Relaxed crystal structures

Hf3IrSi3 (C2/m), relaxed in r2SCAN:
{"group": "C2/m", "cell": {"a": 10.009, "b": 3.908, "c": 12.693, "beta": 110.49}, "sites": [["Hf", "4i", 0.0142, 0, 0.3729], ["Hf", "4i", 0.1076, 0, 0.9205], ["Hf", "4i", 0.2433, 0, 0.2234], ["Ir", "4i", 0.263, 0, 0.592], ["Si", "4i", 0.3763, 0, 0.4506], ["Si", "4i", 0.3852, 0, 0.926], ["Si", "4i", 0.4688, 0, 0.7672]]}

Hf3OsSi3 (Cmcm), relaxed in r2SCAN:
{"group": "Cmcm", "cell": {"a": 3.826, "b": 9.683, "c": 12.452}, "sites": [["Hf", "8f", 0, 0.293, 0.1015], ["Hf", "4c", 0, 1.0037, 0.25], ["Os", "4a", 0, 0, 0], ["Si", "8f", 0, 0.5791, 0.0971], ["Si", "4c", 0, 0.7249, 0.25]]}

Ta3OsSi3 (Cmcm), relaxed in r2SCAN:
{"group": "Cmcm", "cell": {"a": 3.665, "b": 9.411, "c": 12.206}, "sites": [["Ta", "8f", 0, 0.2907, 0.0988], ["Ta", "4c", 0, 0.0166, 0.25], ["Os", "4a", 0, 0, 0], ["Si", "8f", 0, 0.5821, 0.101], ["Si", "4c", 0, 0.7397, 0.25]]}

Ti3OsSi3 (Cmcm), relaxed in r2SCAN:
{"group": "Cmcm", "cell": {"a": 3.743, "b": 9.217, "c": 12.022}, "sites": [["Ti", "8f", 0, 0.2958, 0.1008], ["Ti", "4c", 0, 0.0163, 0.25], ["Os", "4a", 0, 0, 0], ["Si", "8f", 0, 0.5839, 0.1002], ["Si", "4c", 0, 0.7426, 0.25]]}

Hf3ReSi3 (Cmcm), relaxed in r2SCAN:
{"group": "Cmcm", "cell": {"a": 3.893, "b": 9.642, "c": 12.421}, "sites": [["Hf", "8f", 0, 0.2964, 0.1017], ["Hf", "4c", 0, 0.0078, 0.25], ["Re", "4a", 0, 0, 0], ["Si", "8f", 0, 0.5808, 0.0981], ["Si", "4c", 0, 0.7295, 0.25]]}

Hf3RuSi3 (Cmcm), relaxed in r2SCAN:
{"group": "Cmcm", "cell": {"a": 3.796, "b": 9.699, "c": 12.498}, "sites": [["Hf", "8f", 0, 0.293, 0.1015], ["Hf", "4c", 0, 0.004, 0.25], ["Ru", "4a", 0, 0, 0], ["Si", "8f", 0, 0.5794, 0.0967], ["Si", "4c", 0, 0.7253, 0.25]]}

Hf3FeSi3 (Cmcm), relaxed in r2SCAN:
{"group": "Cmcm", "cell": {"a": 3.742, "b": 9.628, "c": 12.465}, "sites": [["Hf", "8f", 0, 0.2937, 0.1006], ["Hf", "4c", 0, 0.0051, 0.25], ["Fe", "4a", 0, 0, 0], ["Si", "8f", 0, 0.5783, 0.0948], ["Si", "4c", 0, 0.7264, 0.25]]}

Hf3CoSi3 (Cmcm), relaxed in r2SCAN:
{"group": "Cmcm", "cell": {"a": 3.68, "b": 9.669, "c": 12.379}, "sites": [["Hf", "8f", 0, 0.2878, 0.1004], ["Hf", "4c", 0, -0.0023, 0.25], ["Co", "4a", 0, 0, 0], ["Si", "8f", 0, 0.5718, 0.0912], ["Si", "4c", 0, 0.7174, 0.25]]}

Zr3CoSi3 (Cmcm), relaxed in r2SCAN:
{"group": "Cmcm", "cell": {"a": 3.716, "b": 9.818, "c": 12.523}, "sites": [["Zr", "8f", 0, 0.2866, 0.1006], ["Zr", "4c", 0, 0.9967, 0.25], ["Co", "4a", 0, 0, 0], ["Si", "8f", 0, 0.5704, 0.0905], ["Si", "4c", 0, 0.7143, 0.25]]}

Zr3BeSi3 (Cmcm), relaxed in r2SCAN:
{"group": "Cmcm", "cell": {"a": 3.741, "b": 9.729, "c": 12.624}, "sites": [["Zr", "8f", 0, 0.2908, 0.1], ["Zr", "4c", 0, 1.0037, 0.25], ["Be", "4a", 0, 0, 0], ["Si", "8f", 0, 0.5776, 0.0957], ["Si", "4c", 0, 0.7273, 0.25]]}

Zr3NiSi3 (Cmcm), relaxed in r2SCAN:
{"group": "Cmcm", "cell": {"a": 3.715, "b": 9.82, "c": 12.604}, "sites": [["Zr", "8f", 0, 0.2877, 0.1005], ["Zr", "4c", 0, 0.9991, 0.25], ["Ni", "4a", 0, 0, 0], ["Si", "8f", 0, 0.5725, 0.0927], ["Si", "4c", 0, 0.7178, 0.25]]}

Zr3CoSi3 (Pnma), relaxed in r2SCAN:
{"group": "Pnma", "cell": {"a": 11.7, "b": 3.864, "c": 10.14}, "sites": [["Zr", "4c", 0.0253, 0.25, 0.1196], ["Zr", "4c", 0.0954, 0.25, 0.4266], ["Zr", "4c", 0.3016, 0.25, 0.1614], ["Co", "4c", 0.1821, 0.25, 0.8842], ["Si", "4c", 0.0428, 0.25, 0.7001], ["Si", "4c", 0.3223, 0.25, 0.5056], ["Si", "4c", 0.3395, 0.25, 0.7513]]}
